Relaxed structures from a DFT study of Ti at the coincidence interface of Mo(110) with N-terminated TiN(111)

They can include metastable forms and reference structures, such as a clean host or a free molecule. Learned potentials proposed many of the starting structures, and made any amorphous part.

A slab (Mo82N52Ti40), relaxed in r2SCAN with the first 40 atoms held:
174
Lattice="7.2762 2.5725 0 -1.819 12.8626 0 0 0 32.88" pbc="T T F"
Ti 1.447 0.794 12.41
Ti 2.827 3.326 12.444
Ti 5.783 3.336 12.438
Ti 1.125 11.125 12.406
Ti 4.052 11.103 12.439
Ti 2.544 13.684 12.387
Ti 5.472 13.695 12.376
Ti -0.108 3.313 12.483
Ti 4.223 5.902 12.506
Ti -0.28 8.522 12.495
Ti 5.615 8.504 12.55
Ti 1.272 5.947 12.568
Ti 2.655 8.497 12.605
N 1.364 2.379 13.618
N 4.292 2.438 13.577
N 1.12 12.862 13.637
N 5.439 15.36 13.578
N 2.763 4.922 13.72
N 5.657 4.893 13.733
N -0.326 10.363 13.742
N 4.077 12.933 13.737
N -0.099 4.889 13.768
N 4.308 7.502 13.803
N 2.532 10.395 13.789
N 5.403 10.395 13.829
N 1.118 7.726 13.937
Mo 1.327 3.854 15.044
Mo 4.039 3.883 15.068
Mo 5.771 6.43 15.09
Mo 2.882 6.502 15.072
Mo 1.113 11.383 15.127
Mo 5.624 13.909 15.115
Mo 2.06 1.147 15.241
Mo 6.667 3.719 15.226
Mo -0.511 8.806 15.199
Mo 3.935 11.397 15.161
Mo 2.918 13.994 15.183
Mo 0.17 6.25 15.302
Mo 4.79 8.903 15.285
Mo 2.164 9.014 15.379
Ti 2.558 13.642 5.456
N 4.341 2.356 6.407
N 1.218 12.84 6.423
N 3.921 12.857 6.418
N 2.787 5.074 6.54
N 5.697 5.067 6.513
N -0.308 10.22 6.52
N 5.448 15.341 6.548
N 1.406 2.5 6.554
N -0.172 5.081 6.561
N 1.237 7.637 6.572
N 4.171 7.646 6.57
N 2.643 10.224 6.598
N 5.571 10.229 6.559
Ti -0.106 1.654 7.318
Ti 4.237 4.223 7.323
Ti -0.354 11.912 7.329
Ti 5.526 11.907 7.335
Ti 1.295 4.235 7.355
Ti -0.229 6.778 7.392
Ti 2.712 6.781 7.389
Ti 5.641 6.782 7.366
Ti 1.162 9.318 7.377
Ti 4.125 9.326 7.401
Ti 2.76 1.705 7.536
Ti 2.596 11.796 7.557
Ti 4.075 14.549 7.578
N 1.451 0.78 8.788
N -0.117 3.361 8.845
N 2.844 3.36 8.8
N 5.769 3.367 8.778
N 4.22 5.915 8.847
N -0.259 8.502 8.842
N 1.148 11.074 8.814
N 4.09 11.079 8.833
N 5.505 13.639 8.773
N 1.283 5.922 8.874
N 2.685 8.486 8.89
N 5.615 8.499 8.88
N 2.57 13.65 8.852
Ti 1.363 2.494 9.998
Ti 4.334 2.48 10.024
Ti 2.752 5.032 10.006
Ti 5.708 5.039 9.981
Ti -0.306 10.218 9.991
Ti -1.794 12.814 9.999
Ti 1.132 12.791 10.017
Ti 4.041 12.785 10.027
Ti -0.18 5.067 10.069
Ti 1.239 7.623 10.098
Ti 4.166 7.623 10.088
Ti 2.643 10.169 10.069
Ti 5.575 10.205 10.058
N -0.072 1.645 11.219
N 2.871 1.648 11.194
N 4.27 4.212 11.231
N -0.337 11.931 11.194
N 2.596 11.931 11.224
N 5.536 11.93 11.247
N 4.009 14.515 11.19
N 1.322 4.209 11.277
N -0.219 6.778 11.326
N 2.722 6.769 11.328
N 5.665 6.769 11.294
N 4.12 9.339 11.332
N 1.188 9.351 11.299
Mo 2.978 2.505 17.339
Mo 5.728 2.487 17.34
Mo 0.256 2.51 17.375
Mo 2.1 5.073 17.384
Mo 4.804 5.093 17.381
Mo -0.624 12.75 17.379
Mo 2.093 12.759 17.41
Mo 4.814 12.76 17.421
Mo -0.649 5.05 17.474
Mo 1.175 7.625 17.499
Mo 3.907 7.618 17.481
Mo 0.252 10.205 17.453
Mo 2.995 10.228 17.521
Mo 5.717 10.216 17.491
Mo 2.082 1.201 19.619
Mo 1.197 3.762 19.639
Mo 3.923 3.766 19.624
Mo 6.639 3.775 19.612
Mo -1.578 11.5 19.649
Mo 2.977 14.062 19.643
Mo 0.271 6.332 19.673
Mo 2.998 6.341 19.668
Mo 5.733 6.335 19.652
Mo -0.661 8.917 19.683
Mo 2.073 8.924 19.701
Mo 4.809 8.919 19.699
Mo 1.147 11.498 19.671
Mo 3.882 11.5 19.68
Mo 0.268 2.474 21.855
Mo 2.99 2.482 21.872
Mo 5.707 2.479 21.885
Mo 2.094 5.048 21.868
Mo -0.636 5.058 21.873
Mo 4.818 5.05 21.861
Mo 1.183 7.642 21.904
Mo 3.908 7.63 21.89
Mo 0.259 10.225 21.901
Mo 2.986 10.212 21.909
Mo 5.723 10.206 21.892
Mo -0.661 12.786 21.875
Mo 2.068 12.79 21.889
Mo 4.794 12.777 21.895
Mo 2.092 1.186 24.122
Mo 1.167 3.762 24.096
Mo 3.893 3.769 24.12
Mo 6.607 3.767 24.108
Mo 0.285 6.346 24.12
Mo 3.002 6.34 24.124
Mo 5.733 6.345 24.098
Mo -0.644 8.928 24.125
Mo 4.795 8.932 24.135
Mo -1.571 11.482 24.119
Mo 1.173 11.483 24.133
Mo 3.882 11.502 24.132
Mo 2.974 14.051 24.139
Mo 2.089 8.929 24.154
Mo 0.265 2.5 26.234
Mo 5.766 2.518 26.2
Mo 2.983 2.567 26.209
Mo -0.641 5.045 26.236
Mo 2.088 5.018 26.242
Mo 4.816 5.099 26.242
Mo 3.915 7.549 26.214
Mo 1.128 7.6 26.204
Mo 0.144 10.22 26.189
Mo 5.767 10.162 26.202
Mo -0.707 12.818 26.2
Mo 4.909 12.762 26.189

A slab (Mo82N52Ti40), relaxed in r2SCAN with the first 40 atoms held:
174
Lattice="7.2762 2.5725 0 -1.819 12.8626 0 0 0 32.88" pbc="T T F"
Ti 1.447 0.794 12.41
Ti 2.827 3.326 12.444
Ti 5.783 3.336 12.438
Ti 1.125 11.125 12.406
Ti 4.052 11.103 12.439
Ti 2.544 13.684 12.387
Ti 5.472 13.695 12.376
Ti -0.108 3.313 12.483
Ti 4.223 5.902 12.506
Ti -0.28 8.522 12.495
Ti 5.615 8.504 12.55
Ti 1.272 5.947 12.568
Ti 2.655 8.497 12.605
N 1.364 2.379 13.618
N 4.292 2.438 13.577
N 1.12 12.862 13.637
N 5.439 15.36 13.578
N 2.763 4.922 13.72
N 5.657 4.893 13.733
N -0.326 10.363 13.742
N 4.077 12.933 13.737
N -0.099 4.889 13.768
N 4.308 7.502 13.803
N 2.532 10.395 13.789
N 5.403 10.395 13.829
N 1.118 7.726 13.937
Mo 1.327 3.854 15.044
Mo 4.039 3.883 15.068
Mo 5.771 6.43 15.09
Mo 2.882 6.502 15.072
Mo 1.113 11.383 15.127
Mo 5.624 13.909 15.115
Mo 2.06 1.147 15.241
Mo 6.667 3.719 15.226
Mo -0.511 8.806 15.199
Mo 3.935 11.397 15.161
Mo 2.918 13.994 15.183
Mo 0.17 6.25 15.302
Mo 4.79 8.903 15.285
Mo 2.164 9.014 15.379
N 1.363 2.516 6.519
N 4.303 2.508 6.507
N 5.698 5.094 6.538
N -0.303 10.194 6.533
N 1.09 12.778 6.503
N 4.032 12.771 6.515
N 5.425 15.36 6.5
N -0.176 5.085 6.577
N 2.76 5.092 6.558
N 1.23 7.635 6.587
N 4.164 7.645 6.587
N 2.635 10.193 6.555
N 5.572 10.198 6.574
Ti -0.105 1.63 7.282
Ti 2.834 1.625 7.273
Ti 1.299 4.21 7.331
Ti 4.235 4.208 7.304
Ti -0.384 11.911 7.28
Ti 2.557 11.912 7.297
Ti 5.498 11.915 7.321
Ti 3.952 14.485 7.273
Ti -0.235 6.781 7.384
Ti 2.702 6.784 7.379
Ti 5.639 6.787 7.359
Ti 1.163 9.346 7.35
Ti 4.104 9.349 7.372
N 1.431 0.797 8.807
N 2.82 3.378 8.849
N 5.766 3.375 8.822
N 1.159 11.055 8.845
N 2.554 13.647 8.806
N 5.497 13.635 8.82
N -0.118 3.372 8.877
N 1.287 5.933 8.917
N 4.218 5.938 8.901
N -0.246 8.485 8.899
N 2.691 8.492 8.92
N 5.624 8.498 8.921
N 4.093 11.053 8.873
Ti 1.372 2.464 9.945
Ti 5.439 15.339 9.949
Ti 4.321 2.474 9.951
Ti 5.705 5.048 9.968
Ti 2.761 5.055 10.002
Ti -0.304 10.201 9.984
Ti 2.642 10.196 10.018
Ti 5.59 10.205 10.049
Ti 1.105 12.769 9.954
Ti 4.034 12.773 9.965
Ti -0.167 5.067 10.06
Ti 1.248 7.635 10.095
Ti 4.176 7.643 10.088
N -0.066 1.634 11.196
N 2.874 1.641 11.173
N 4.272 4.204 11.227
N -0.345 11.934 11.176
N 2.589 11.936 11.207
N 5.526 11.935 11.243
N 3.993 14.505 11.169
N 1.328 4.203 11.272
N -0.211 6.778 11.333
N 2.729 6.773 11.337
N 5.67 6.769 11.3
N 1.194 9.359 11.295
N 4.12 9.353 11.33
Mo 2.981 2.506 17.339
Mo 5.729 2.488 17.342
Mo 0.26 2.513 17.37
Mo 2.1 5.074 17.384
Mo 4.809 5.087 17.387
Mo 0.252 10.207 17.449
Mo -0.623 12.756 17.381
Mo 2.094 12.763 17.409
Mo 4.815 12.762 17.418
Mo -0.645 5.047 17.467
Mo 1.176 7.624 17.493
Mo 3.909 7.619 17.482
Mo 2.998 10.232 17.521
Mo 5.719 10.214 17.489
Mo 2.079 1.208 19.625
Mo 1.2 3.766 19.64
Mo 3.918 3.773 19.621
Mo 6.637 3.77 19.627
Mo 2.977 14.069 19.647
Mo 0.274 6.336 19.678
Mo 3.007 6.338 19.661
Mo 5.739 6.334 19.654
Mo -0.66 8.921 19.68
Mo 2.078 8.922 19.692
Mo 4.817 8.913 19.694
Mo -1.577 11.498 19.651
Mo 1.149 11.504 19.671
Mo 3.886 11.501 19.675
Mo 0.261 2.488 21.858
Mo 2.999 2.474 21.897
Mo 5.711 2.484 21.881
Mo 2.087 5.046 21.879
Mo -0.64 5.056 21.884
Mo 4.812 5.054 21.86
Mo 1.182 7.626 21.89
Mo 3.908 7.627 21.893
Mo 0.264 10.213 21.88
Mo 2.995 10.207 21.883
Mo 5.728 10.213 21.895
Mo -0.654 12.787 21.864
Mo 2.082 12.802 21.883
Mo 4.797 12.804 21.906
Mo 6.627 3.776 24.037
Mo 1.17 11.496 24.047
Mo 2.067 1.192 24.107
Mo 1.179 3.78 24.101
Mo 3.913 3.779 24.12
Mo 0.268 6.344 24.133
Mo 3.002 6.34 24.132
Mo 5.74 6.343 24.141
Mo -0.65 8.91 24.107
Mo 2.068 8.92 24.148
Mo 4.808 8.917 24.137
Mo -1.541 11.515 24.124
Mo 3.888 11.49 24.128
Ti 2.993 14.068 24.298
Mo 0.328 2.443 26.236
Mo 2.995 2.596 26.201
Mo 4.887 5.037 26.198
Mo 2.1 5.065 26.247
Mo 3.907 7.629 26.247
Mo 0.193 10.244 26.24
Mo 2.917 10.227 26.201
Mo 5.707 10.196 26.248
Mo 4.806 12.657 26.215
Mo -0.642 5.053 26.255
Mo 1.179 7.635 26.253
Mo 0.585 12.755 26.405
Mo 5.37 15.373 26.409

A slab (Mo82N52Ti40), relaxed in r2SCAN with the first 40 atoms held:
174
Lattice="7.2762 2.5725 0 -1.819 12.8626 0 0 0 32.88" pbc="T T F"
Ti 1.447 0.794 12.41
Ti 2.827 3.326 12.444
Ti 5.783 3.336 12.438
Ti 1.125 11.125 12.406
Ti 4.052 11.103 12.439
Ti 2.544 13.684 12.387
Ti 5.472 13.695 12.376
Ti -0.108 3.313 12.483
Ti 4.223 5.902 12.506
Ti -0.28 8.522 12.495
Ti 5.615 8.504 12.55
Ti 1.272 5.947 12.568
Ti 2.655 8.497 12.605
N 1.364 2.379 13.618
N 4.292 2.438 13.577
N 1.12 12.862 13.637
N 5.439 15.36 13.578
N 2.763 4.922 13.72
N 5.657 4.893 13.733
N -0.326 10.363 13.742
N 4.077 12.933 13.737
N -0.099 4.889 13.768
N 4.308 7.502 13.803
N 2.532 10.395 13.789
N 5.403 10.395 13.829
N 1.118 7.726 13.937
Mo 1.327 3.854 15.044
Mo 4.039 3.883 15.068
Mo 5.771 6.43 15.09
Mo 2.882 6.502 15.072
Mo 1.113 11.383 15.127
Mo 5.624 13.909 15.115
Mo 2.06 1.147 15.241
Mo 6.667 3.719 15.226
Mo -0.511 8.806 15.199
Mo 3.935 11.397 15.161
Mo 2.918 13.994 15.183
Mo 0.17 6.25 15.302
Mo 4.79 8.903 15.285
Mo 2.164 9.014 15.379
N 1.363 2.516 6.519
N 4.303 2.508 6.507
N 5.699 5.094 6.538
N -0.303 10.194 6.533
N 1.09 12.778 6.503
N 4.033 12.771 6.515
N 5.425 15.36 6.5
N -0.176 5.085 6.577
N 2.761 5.092 6.558
N 1.231 7.635 6.587
N 4.165 7.645 6.587
N 2.636 10.193 6.555
N 5.572 10.198 6.574
Ti -0.104 1.63 7.283
Ti 2.834 1.625 7.273
Ti 1.299 4.21 7.331
Ti 4.235 4.208 7.303
Ti -0.384 11.911 7.28
Ti 2.557 11.912 7.297
Ti 5.499 11.915 7.321
Ti 3.953 14.485 7.273
Ti -0.235 6.781 7.385
Ti 2.702 6.784 7.378
Ti 5.639 6.787 7.36
Ti 1.163 9.346 7.35
Ti 4.104 9.349 7.372
N 1.432 0.797 8.807
N 2.82 3.378 8.849
N 5.766 3.375 8.822
N 1.159 11.055 8.845
N 2.554 13.647 8.806
N 5.497 13.635 8.82
N -0.118 3.372 8.877
N 1.287 5.934 8.917
N 4.218 5.938 8.901
N -0.246 8.485 8.899
N 2.691 8.492 8.92
N 5.625 8.498 8.921
N 4.093 11.053 8.873
Ti 1.372 2.464 9.946
Ti 5.439 15.339 9.95
Ti 4.321 2.474 9.951
Ti 5.705 5.048 9.968
Ti 2.76 5.055 10.002
Ti -0.303 10.201 9.984
Ti 2.642 10.196 10.017
Ti 5.591 10.205 10.05
Ti 1.105 12.768 9.954
Ti 4.034 12.773 9.964
Ti -0.167 5.066 10.06
Ti 1.249 7.634 10.095
Ti 4.177 7.643 10.088
N -0.066 1.634 11.197
N 2.874 1.64 11.173
N 4.273 4.204 11.227
N -0.345 11.934 11.176
N 2.589 11.936 11.207
N 5.526 11.935 11.243
N 3.993 14.505 11.169
N 1.329 4.203 11.272
N -0.211 6.778 11.333
N 2.729 6.773 11.337
N 5.67 6.769 11.3
N 1.194 9.359 11.295
N 4.12 9.353 11.329
Mo 2.983 2.508 17.338
Mo 5.73 2.491 17.34
Mo 0.261 2.512 17.374
Mo 2.101 5.073 17.385
Mo 4.81 5.091 17.382
Mo -0.622 12.757 17.375
Mo 2.095 12.765 17.405
Mo 4.815 12.764 17.417
Mo -0.645 5.051 17.47
Mo 1.179 7.624 17.493
Mo 3.91 7.617 17.48
Mo 0.254 10.209 17.453
Mo 3 10.23 17.52
Mo 5.72 10.216 17.492
Mo 2.086 1.208 19.628
Mo 1.204 3.774 19.639
Mo 3.926 3.776 19.623
Mo 6.644 3.779 19.619
Mo 2.977 14.072 19.648
Mo 0.28 6.337 19.68
Mo 3.014 6.343 19.662
Mo 5.745 6.338 19.655
Mo -0.656 8.921 19.676
Mo 2.084 8.921 19.692
Mo 4.823 8.919 19.703
Mo -1.579 11.505 19.651
Mo 1.145 11.5 19.668
Mo 3.883 11.507 19.676
Mo 0.265 2.486 21.866
Mo 2.985 2.493 21.883
Mo 5.709 2.487 21.881
Mo 2.1 5.046 21.881
Mo -0.636 5.059 21.889
Mo 4.819 5.056 21.869
Mo 1.183 7.634 21.895
Mo 3.914 7.626 21.89
Mo 0.274 10.224 21.872
Mo 3 10.214 21.884
Mo 5.722 10.213 21.883
Mo -0.649 12.793 21.868
Mo 2.091 12.81 21.88
Mo 4.822 12.795 21.888
Mo 2.117 1.189 24.109
Mo 1.19 3.792 24.111
Mo 3.942 3.767 24.129
Mo 6.648 3.79 24.053
Mo 0.279 6.339 24.126
Mo 3.005 6.347 24.134
Ti -0.65 8.925 24.1
Mo 2.093 8.923 24.139
Mo 4.808 8.93 24.14
Mo -1.574 11.535 24.116
Mo 1.169 11.487 24.062
Mo 3.87 11.518 24.126
Mo 5.743 6.352 24.15
Mo 3.002 14.078 24.153
Mo 0.357 2.445 26.23
Mo 3.033 2.595 26.196
Mo 2.123 5.069 26.241
Mo 4.879 5.069 26.213
Mo 1.166 7.657 26.23
Mo 2.928 10.217 26.218
Mo 5.685 10.201 26.246
Mo 0.206 10.27 26.239
Mo 4.782 12.671 26.176
Mo -0.644 5.07 26.256
Mo 3.914 7.633 26.262
Mo 0.563 12.771 26.432
Mo 5.371 15.396 26.424

A slab (Mo82N52Ti40), relaxed in r2SCAN with the first 40 atoms held:
174
Lattice="7.2762 2.5725 0 -1.819 12.8626 0 0 0 32.88" pbc="T T F"
Ti 1.447 0.794 12.41
Ti 2.827 3.326 12.444
Ti 5.783 3.336 12.438
Ti 1.125 11.125 12.406
Ti 4.052 11.103 12.439
Ti 2.544 13.684 12.387
Ti 5.472 13.695 12.376
Ti -0.108 3.313 12.483
Ti 4.223 5.902 12.506
Ti -0.28 8.522 12.495
Ti 5.615 8.504 12.55
Ti 1.272 5.947 12.568
Ti 2.655 8.497 12.605
N 1.364 2.379 13.618
N 4.292 2.438 13.577
N 1.12 12.862 13.637
N 5.439 15.36 13.578
N 2.763 4.922 13.72
N 5.657 4.893 13.733
N -0.326 10.363 13.742
N 4.077 12.933 13.737
N -0.099 4.889 13.768
N 4.308 7.502 13.803
N 2.532 10.395 13.789
N 5.403 10.395 13.829
N 1.118 7.726 13.937
Mo 1.327 3.854 15.044
Mo 4.039 3.883 15.068
Mo 5.771 6.43 15.09
Mo 2.882 6.502 15.072
Mo 1.113 11.383 15.127
Mo 5.624 13.909 15.115
Mo 2.06 1.147 15.241
Mo 6.667 3.719 15.226
Mo -0.511 8.806 15.199
Mo 3.935 11.397 15.161
Mo 2.918 13.994 15.183
Mo 0.17 6.25 15.302
Mo 4.79 8.903 15.285
Mo 2.164 9.014 15.379
N 1.363 2.516 6.519
N 4.303 2.508 6.507
N 5.699 5.094 6.538
N -0.302 10.194 6.533
N 1.09 12.778 6.503
N 4.032 12.771 6.515
N 5.425 15.36 6.5
N -0.176 5.085 6.577
N 2.76 5.092 6.558
N 1.231 7.635 6.587
N 4.165 7.645 6.587
N 2.636 10.193 6.556
N 5.572 10.198 6.574
Ti -0.104 1.63 7.283
Ti 2.834 1.625 7.273
Ti 1.299 4.21 7.331
Ti 4.235 4.208 7.304
Ti -0.384 11.911 7.28
Ti 2.557 11.912 7.297
Ti 5.499 11.915 7.321
Ti 3.953 14.485 7.274
Ti -0.235 6.782 7.385
Ti 2.702 6.784 7.379
Ti 5.639 6.787 7.36
Ti 1.163 9.346 7.35
Ti 4.104 9.35 7.372
N 1.432 0.797 8.808
N 2.82 3.378 8.849
N 5.766 3.375 8.823
N 1.159 11.055 8.845
N 2.554 13.647 8.806
N 5.497 13.635 8.82
N -0.118 3.372 8.877
N 1.287 5.933 8.917
N 4.218 5.938 8.901
N -0.246 8.485 8.899
N 2.691 8.492 8.92
N 5.625 8.498 8.921
N 4.093 11.053 8.874
Ti 1.372 2.464 9.946
Ti 5.439 15.339 9.949
Ti 4.321 2.475 9.951
Ti 5.705 5.049 9.968
Ti 2.761 5.055 10.002
Ti -0.303 10.202 9.984
Ti 2.642 10.196 10.018
Ti 5.59 10.205 10.049
Ti 1.105 12.769 9.954
Ti 4.034 12.773 9.965
Ti -0.167 5.067 10.06
Ti 1.248 7.635 10.094
Ti 4.177 7.643 10.088
N -0.066 1.634 11.196
N 2.874 1.64 11.173
N 4.272 4.204 11.227
N -0.345 11.934 11.176
N 2.589 11.936 11.207
N 5.526 11.935 11.243
N 3.993 14.505 11.169
N 1.329 4.203 11.272
N -0.211 6.778 11.333
N 2.728 6.773 11.337
N 5.67 6.769 11.3
N 1.194 9.359 11.294
N 4.12 9.353 11.329
Mo 2.982 2.507 17.338
Mo 5.729 2.489 17.34
Mo 0.26 2.513 17.373
Mo 2.1 5.075 17.387
Mo 4.808 5.091 17.383
Mo -0.623 12.757 17.376
Mo 2.094 12.763 17.406
Mo 4.815 12.763 17.418
Mo -0.646 5.051 17.47
Mo 1.176 7.625 17.495
Mo 3.909 7.619 17.481
Mo 0.252 10.208 17.45
Mo 2.998 10.231 17.519
Mo 5.719 10.216 17.491
Mo 2.083 1.209 19.624
Mo 1.201 3.773 19.637
Mo 3.922 3.776 19.621
Mo 6.642 3.778 19.619
Mo 2.978 14.071 19.646
Mo 0.274 6.338 19.68
Mo 3.008 6.343 19.661
Mo 5.74 6.338 19.654
Mo -0.66 8.921 19.68
Mo 2.076 8.92 19.69
Mo 4.815 8.918 19.7
Mo -1.578 11.502 19.655
Mo 1.147 11.501 19.67
Mo 3.884 11.503 19.68
Mo 0.263 2.487 21.86
Mo 2.983 2.489 21.876
Mo 5.707 2.485 21.875
Mo 2.094 5.049 21.881
Mo -0.636 5.061 21.886
Mo 4.812 5.061 21.861
Mo 1.182 7.638 21.898
Mo 3.912 7.633 21.896
Mo 0.269 10.218 21.888
Mo 3.002 10.219 21.895
Mo 5.728 10.218 21.901
Mo -0.655 12.786 21.87
Mo 2.078 12.806 21.877
Mo 4.815 12.795 21.886
Mo 6.637 3.803 24.035
Mo 2.107 1.19 24.103
Mo 1.196 3.786 24.108
Mo 3.941 3.768 24.12
Mo 0.271 6.35 24.132
Mo 3.003 6.349 24.133
Mo 5.749 6.352 24.147
Mo -0.678 8.934 24.142
Mo 2.069 8.914 24.148
Mo 4.812 8.918 24.14
Mo -1.579 11.525 24.119
Mo 1.158 11.497 24.068
Mo 3.861 11.499 24.113
Mo 3.009 14.067 24.16
Mo 0.376 2.442 26.221
Mo 3.092 2.557 26.175
Mo 2.112 5.07 26.23
Mo 4.88 5.068 26.207
Mo 2.933 10.194 26.197
Mo 5.708 10.186 26.24
Mo 0.205 10.262 26.232
Mo -0.632 5.073 26.259
Mo 1.182 7.634 26.254
Mo 3.903 7.619 26.255
Ti 4.679 12.723 26.289
Mo 7.164 2.57 26.378
Mo 0.599 12.772 26.408

A slab (Mo83N52Ti40), relaxed in r2SCAN with the first 40 atoms held:
175
Lattice="7.2762 2.5725 0 -1.819 12.8626 0 0 0 32.88" pbc="T T F"
Ti 1.447 0.794 12.41
Ti 2.827 3.326 12.444
Ti 5.783 3.336 12.438
Ti 1.125 11.125 12.406
Ti 4.052 11.103 12.439
Ti 2.544 13.684 12.387
Ti 5.472 13.695 12.376
Ti -0.108 3.313 12.483
Ti 4.223 5.902 12.506
Ti -0.28 8.522 12.495
Ti 5.615 8.504 12.55
Ti 1.272 5.947 12.568
Ti 2.655 8.497 12.605
N 1.364 2.379 13.618
N 4.292 2.438 13.577
N 1.12 12.862 13.637
N 5.439 15.36 13.578
N 2.763 4.922 13.72
N 5.657 4.893 13.733
N -0.326 10.363 13.742
N 4.077 12.933 13.737
N -0.099 4.889 13.768
N 4.308 7.502 13.803
N 2.532 10.395 13.789
N 5.403 10.395 13.829
N 1.118 7.726 13.937
Mo 1.327 3.854 15.044
Mo 4.039 3.883 15.068
Mo 5.771 6.43 15.09
Mo 2.882 6.502 15.072
Mo 1.113 11.383 15.127
Mo 5.624 13.909 15.115
Mo 2.06 1.147 15.241
Mo 6.667 3.719 15.226
Mo -0.511 8.806 15.199
Mo 3.935 11.397 15.161
Mo 2.918 13.994 15.183
Mo 0.17 6.25 15.302
Mo 4.79 8.903 15.285
Mo 2.164 9.014 15.379
Ti -0.126 3.408 5.49
N 1.246 2.607 6.423
N 4.293 2.54 6.493
N -0.154 4.951 6.479
N 5.817 5.161 6.453
N -0.299 10.201 6.521
N 2.639 10.197 6.542
N 1.088 12.817 6.493
N 4.037 12.779 6.502
N 5.431 15.396 6.547
N 2.773 5.076 6.604
N 1.224 7.617 6.566
N 4.203 7.631 6.623
N 5.593 10.186 6.561
Ti 2.855 1.623 7.298
Ti 4.256 4.206 7.348
Ti -0.366 11.897 7.314
Ti 2.56 11.917 7.308
Ti 5.504 11.919 7.336
Ti 3.949 14.466 7.302
Ti -0.236 6.811 7.408
Ti 2.696 6.815 7.414
Ti 1.162 9.352 7.361
Ti 4.096 9.38 7.395
Ti -0.073 1.52 7.537
Ti 1.412 4.282 7.621
Ti 5.558 6.86 7.614
N 1.436 0.816 8.77
N 2.835 3.373 8.795
N 5.756 3.389 8.787
N -0.248 8.47 8.846
N 1.147 11.062 8.809
N 4.086 11.051 8.838
N 5.49 13.633 8.795
N 2.543 13.661 8.755
N -0.103 3.379 8.917
N 1.285 5.933 8.868
N 4.238 5.934 8.877
N 2.689 8.488 8.889
N 5.643 8.492 8.879
Ti 1.38 2.496 10.028
Ti 4.321 2.516 9.962
Ti -0.313 10.19 9.993
Ti 2.628 10.198 10.033
Ti 1.095 12.784 9.955
Ti 4.026 12.773 9.968
Ti 5.447 15.334 9.991
Ti -0.157 5.063 10.128
Ti 2.801 5.094 10.072
Ti 5.731 5.075 10.054
Ti 1.245 7.618 10.095
Ti 4.165 7.657 10.126
Ti 5.58 10.19 10.062
N -0.058 1.628 11.215
N 2.886 1.637 11.18
N 4.279 4.202 11.247
N -0.342 11.924 11.178
N 2.583 11.936 11.2
N 5.518 11.932 11.235
N 3.99 14.498 11.172
N 1.34 4.215 11.294
N -0.213 6.789 11.339
N 5.668 6.781 11.32
N 1.19 9.354 11.29
N 4.111 9.36 11.337
N 2.725 6.792 11.357
Mo 2.979 2.503 17.337
Mo 5.727 2.485 17.34
Mo 0.256 2.508 17.374
Mo 2.096 5.071 17.389
Mo 4.805 5.089 17.384
Mo -0.625 12.753 17.373
Mo 2.093 12.76 17.407
Mo 4.814 12.76 17.418
Mo -0.648 5.045 17.469
Mo 1.174 7.619 17.496
Mo 3.906 7.616 17.485
Mo 0.254 10.205 17.454
Mo 2.999 10.226 17.521
Mo 5.718 10.213 17.494
Mo 2.08 1.202 19.626
Mo 1.197 3.767 19.638
Mo 3.92 3.77 19.626
Mo 6.639 3.773 19.619
Mo 2.975 14.066 19.646
Mo 0.272 6.332 19.682
Mo 3.005 6.336 19.664
Mo 5.737 6.331 19.655
Mo -0.662 8.912 19.678
Mo 2.076 8.916 19.695
Mo 4.814 8.906 19.698
Mo -1.582 11.497 19.653
Mo 1.143 11.495 19.663
Mo 3.88 11.498 19.68
Mo 0.256 2.477 21.862
Mo 2.979 2.482 21.877
Mo 5.705 2.475 21.883
Mo -0.641 5.049 21.891
Mo 2.088 5.039 21.888
Mo 4.809 5.048 21.866
Mo 1.177 7.622 21.896
Mo 3.905 7.621 21.898
Mo 0.263 10.212 21.884
Mo 2.991 10.202 21.889
Mo 5.719 10.21 21.903
Mo -0.656 12.781 21.865
Mo 2.082 12.798 21.883
Mo 4.812 12.784 21.887
Mo 2.101 1.181 24.102
Mo 1.187 3.77 24.11
Mo 3.933 3.755 24.127
Mo 6.636 3.783 24.051
Mo 0.263 6.338 24.139
Mo 2.998 6.338 24.14
Mo 5.739 6.338 24.15
Mo -0.667 8.909 24.117
Mo 4.803 8.907 24.144
Mo -1.582 11.518 24.123
Mo 1.154 11.478 24.062
Mo 3.861 11.503 24.134
Mo 2.989 14.061 24.147
Mo 2.06 8.912 24.156
Mo 0.349 2.422 26.23
Mo 3.059 2.561 26.187
Mo 4.871 5.043 26.212
Mo 2.106 5.054 26.235
Mo 0.161 10.243 26.238
Mo 2.923 10.209 26.215
Mo 5.688 10.191 26.237
Mo 4.734 12.671 26.203
Mo -0.639 5.04 26.26
Mo 1.164 7.633 26.259
Mo 3.902 7.622 26.259
Mo 0.583 12.743 26.401
Mo 5.349 15.366 26.408
